Relaxed structures: I41/a SrWO4(101) on R-3c AlF3(01-12)

2 cells of SrWO4(101) on 3 of AlF3(01-12), with [1-1-1] along [20-2-1]; the film is strained by +4.1% and −1.9% in the plane and −0.5% along its normal. The learned potential PET-MAD placed the film on the substrate, for up to three pairs of terminations. DFT then relaxed up to 6 Å on each side of the interface, with the rest of the substrate held and the rest of the film rigid, and the same atoms of each slab alone.

The strained slab of I41/a SrWO4(101) alone (64 O, 16 Sr and 16 W atoms), relaxed in r2SCAN+rVV10:
96
Lattice="4.7951 4.9969 0 -9.5902 4.9969 0 0 0 32" pbc="T T F"
O -7.636 5.238 6.83
O -0.443 5.239 6.83
Sr -0.474 0.92 7.107
Sr -2.871 5.919 7.107
O -4.85 4.552 7.155
O 2.342 4.551 7.157
O -2.619 2.33 7.719
O -5.016 7.328 7.718
W -6.43 4.58 7.953
W 0.762 4.58 7.954
O 0.342 2.863 8.289
O -2.054 7.86 8.289
O -2.088 4.722 9.066
O -4.485 9.719 9.067
W -2.662 3.043 9.33
W -5.059 8.04 9.33
O -6.377 5.462 9.523
O 0.814 5.461 9.523
O -4.303 3.228 10.025
O 2.89 3.228 10.025
O -1.565 2.086 10.383
O -3.962 7.083 10.383
Sr 1.035 1.623 10.525
Sr -1.363 6.62 10.525
Sr -4.894 5.106 11.696
Sr 2.299 5.106 11.696
O -2.288 4.571 11.847
O -4.685 9.568 11.847
O 0.404 3.511 12.18
O -1.994 8.508 12.18
O -7.132 6.327 12.597
O 0.061 6.327 12.597
W -1.21 3.643 12.93
W -3.607 8.64 12.93
O -1.796 1.982 13.252
O -4.193 6.979 13.252
O -4.11 3.829 13.856
O 3.083 3.829 13.856
W -7.086 7.161 14.177
W 0.107 7.161 14.177
O -8.358 4.477 14.511
O -1.166 4.477 14.511
O 0.893 2.291 14.932
O -1.505 7.288 14.932
O -6.038 6.244 15.296
O 1.155 6.244 15.296
Sr -1.032 0.718 15.392
Sr -3.43 5.714 15.392
Sr -6.933 4.227 16.607
Sr 0.26 4.227 16.607
O -4.324 3.701 16.702
O 2.869 3.701 16.702
O -1.664 2.65 17.072
O -4.061 7.647 17.072
O 0.391 0.468 17.489
O -2.006 5.465 17.489
W -3.277 2.782 17.822
W -5.675 7.779 17.822
O -6.261 6.117 18.144
O 0.932 6.117 18.144
O 1.015 2.967 18.748
O -1.382 7.964 18.748
W 0.437 1.302 19.069
W -1.961 6.299 19.069
O -3.233 3.616 19.402
O -5.63 8.613 19.402
O -1.175 1.429 19.824
O -3.572 6.426 19.824
O -8.105 5.382 20.188
O -0.912 5.382 20.188
Sr -5.497 4.853 20.284
Sr 1.695 4.853 20.284
Sr -1.826 3.329 21.495
Sr -4.224 8.326 21.495
O 0.773 2.888 21.625
O -1.624 7.885 21.625
O -6.088 6.727 21.957
O 1.105 6.727 21.957
O -4.006 4.492 22.479
O 3.187 4.492 22.479
W -7.72 6.92 22.669
W -0.527 6.92 22.669
O -8.295 5.245 22.94
O -1.102 5.245 22.94
O -1.137 2.091 23.715
O -3.535 7.088 23.715
W -3.955 5.369 24.055
W 3.238 5.369 24.055
O 1.825 2.638 24.28
O -0.573 7.635 24.28
Sr -7.509 4.034 24.888
Sr -0.316 4.034 24.888
O -5.536 5.41 24.852
O 1.657 5.41 24.852
O -2.744 4.712 25.172
O 4.449 4.712 25.172
